Relaxed point defects in ZnSnIn2N4 (I-42m)

Each is one defect in a periodic cell, named by the atoms that it adds and removes. Nearby atoms may have rearranged, and its site needn't be the most stable one. Unless it was free, the lattice is the bulk crystal's, which may come from another functional.

In in place of one N atom (In17N31Sn8Zn8, charge +1, atomic moments summing to 0.7 μB), loosely relaxed in r2SCAN+rVV10:
64
Lattice="-9.72 0 0 0 -9.72 0 -4.86 -4.86 9.7639" pbc="T T T"
Sn -7.251 -2.415 0.076
In -8.455 -9.111 0.765
N -3.642 -8.48 1.148
N -1.181 -6.062 1.123
N -6.01 -5.986 1.147
N -3.697 -3.713 1.192
N -8.508 -3.627 1.171
N -1.382 -1.342 1.191
N -6.015 -1.183 1.206
In -4.875 -7.284 2.431
In -7.288 -4.859 2.444
In -2.425 -4.882 2.444
In -2.474 -9.706 2.459
In -9.79 -7.312 2.47
In -9.723 -2.421 2.455
In -4.813 -2.449 2.495
In -7.12 -9.928 2.84
N -8.504 -6.119 3.701
N -3.643 -6.082 3.725
N -6.066 -3.656 3.745
N -10.965 -3.635 3.718
N -3.624 -10.926 3.784
N -10.993 -8.503 3.772
N -5.994 -8.468 3.833
N -8.539 -11.068 3.9
Sn -9.744 -4.867 4.833
Zn -12.133 -12.15 4.906
Sn -9.731 -9.702 4.894
Zn -7.276 -7.271 4.896
Zn -2.441 -7.235 4.879
Sn -4.835 -4.864 4.894
Zn -7.225 -2.504 4.944
Sn -4.761 -9.682 4.981
N -10.952 -10.905 6.035
N -6.043 -10.931 6.033
N -8.499 -8.475 6.021
N -10.953 -6.057 6.027
N -8.507 -3.675 5.957
N -3.631 -3.636 6.049
N -3.603 -8.372 6.087
N -6.062 -6.069 6.052
In -9.624 -12.092 7.215
In -7.39 -4.893 7.237
In -4.817 -12.128 7.34
In -7.252 -9.689 7.281
In -12.098 -9.622 7.295
In -9.726 -7.265 7.298
In -12.09 -4.79 7.328
In -4.857 -7.24 7.373
N -10.76 -13.314 8.508
N -6.179 -13.326 8.52
N -13.35 -10.795 8.53
N -8.494 -10.863 8.576
N -6.055 -8.494 8.621
N -10.916 -8.443 8.634
N -8.522 -6.08 8.623
N -13.377 -5.896 8.789
Zn -5.604 -5.174 9.464
Sn -11.984 -11.966 9.59
Zn -9.706 -9.689 9.739
Sn -7.412 -7.415 9.748
Zn -9.694 -14.541 9.756
Sn -7.327 -12.096 9.754
Zn -14.549 -9.697 9.755

In in place of one Zn atom (In17N32Sn8Zn7, charge +1), loosely relaxed in r2SCAN+rVV10:
64
Lattice="-9.72 0 0 0 -9.72 0 -4.86 -4.86 9.7639" pbc="T T T"
Sn -2.467 -7.256 0.003
Zn -4.861 -4.861 -0.001
Sn -7.258 -2.464 0.006
N -3.655 -8.508 1.146
N -1.214 -6.067 1.146
N -8.512 -3.652 1.147
N -6.069 -1.211 1.147
N -8.465 -8.464 1.194
N -6.06 -6.057 1.156
N -3.665 -3.663 1.156
N -1.258 -1.256 1.194
In -4.861 -7.283 2.448
In -7.285 -4.859 2.448
In -2.438 -4.862 2.448
In -4.862 -2.437 2.448
In -7.26 -9.731 2.467
In -2.465 -9.711 2.468
In -9.731 -7.257 2.467
In -9.711 -2.462 2.468
N -3.647 -10.951 3.74
N -8.501 -10.941 3.726
N -10.941 -8.501 3.722
N -6.075 -8.491 3.737
N -8.491 -6.075 3.739
N -3.638 -6.084 3.741
N -10.951 -3.647 3.737
N -6.085 -3.637 3.738
Sn -9.722 -9.721 4.876
Sn -4.861 -9.721 4.879
Zn -7.29 -7.29 4.881
Zn -2.429 -7.293 4.878
Sn -9.721 -4.86 4.88
Sn -4.862 -4.86 4.88
Zn -7.292 -2.429 4.879
Zn -2.431 -2.432 4.88
N -10.944 -10.941 6.021
N -6.092 -10.931 6.022
N -8.502 -8.498 6.02
N -3.633 -8.507 6.022
N -10.935 -6.088 6.022
N -6.081 -6.077 6.036
N -8.511 -3.629 6.022
N -3.644 -3.641 6.036
In -9.723 -12.144 7.312
In -4.852 -12.118 7.292
In -12.144 -9.722 7.313
In -7.298 -9.717 7.311
In -9.72 -7.297 7.312
In -4.872 -7.323 7.292
In -7.324 -4.869 7.291
In -12.119 -4.849 7.292
N -10.928 -13.371 8.615
N -6.12 -13.323 8.567
N -13.372 -10.927 8.613
N -8.526 -10.914 8.602
N -10.917 -8.524 8.606
N -6.071 -8.513 8.615
N -13.324 -6.118 8.566
N -8.514 -6.07 8.613
Sn -12.118 -12.117 9.753
Zn -4.861 -9.721 9.762
Sn -7.325 -7.324 9.754
Zn -9.721 -4.861 9.762
In -4.861 -4.86 9.76

In in place of one Sn atom (In17N32Sn7Zn8, charge -1), relaxed in r2SCAN+rVV10:
64
Lattice="-9.72 0 0 0 -9.72 0 -4.86 -4.86 9.7639" pbc="T T T"
Zn -9.72 -9.721 0.011
N -3.657 -8.509 1.139
N -6.068 -6.066 1.143
N -1.21 -6.062 1.138
N -8.512 -3.653 1.138
N -3.652 -3.65 1.144
N -6.065 -1.207 1.138
N -8.507 -8.505 1.152
N -1.215 -1.213 1.153
In -7.297 -9.731 2.448
In -2.424 -9.708 2.448
In -9.731 -7.295 2.447
In -4.856 -7.289 2.434
In -7.291 -4.855 2.432
In -2.429 -4.863 2.434
In -9.709 -2.422 2.449
In -4.864 -2.427 2.433
N -8.452 -10.988 3.702
N -3.645 -10.945 3.727
N -6.075 -8.494 3.723
N -10.99 -8.449 3.699
N -8.495 -6.074 3.725
N -3.647 -6.073 3.726
N -10.946 -3.644 3.724
N -6.074 -3.645 3.723
Zn -12.152 -12.15 4.891
In -9.723 -9.719 4.876
Sn -4.86 -9.719 4.878
Zn -7.291 -7.288 4.891
Zn -2.43 -7.287 4.868
Sn -9.721 -4.859 4.878
Sn -4.862 -4.859 4.877
Zn -7.29 -2.43 4.868
N -6.075 -10.941 6.034
N -3.648 -8.494 6.034
N -10.945 -6.071 6.034
N -6.075 -6.07 6.032
N -8.498 -3.643 6.033
N -3.651 -3.647 6.032
N -10.99 -10.985 6.057
N -8.456 -8.451 6.054
In -9.733 -12.141 7.309
In -4.858 -12.149 7.323
In -12.144 -9.73 7.31
In -7.298 -9.706 7.307
In -9.709 -7.295 7.308
In -4.866 -7.29 7.322
In -12.151 -4.854 7.323
In -7.292 -4.862 7.323
N -10.929 -13.375 8.62
N -6.067 -13.373 8.616
N -13.378 -10.928 8.619
N -8.507 -10.931 8.605
N -10.933 -8.506 8.607
N -6.065 -8.511 8.62
N -13.374 -6.066 8.613
N -8.513 -6.062 8.618
Zn -9.719 -9.718 9.747
Sn -12.151 -12.15 9.759
Sn -7.291 -12.149 9.761
Zn -4.86 -9.718 9.759
Sn -12.15 -7.289 9.76
Sn -7.29 -7.287 9.759
Zn -9.72 -4.859 9.759
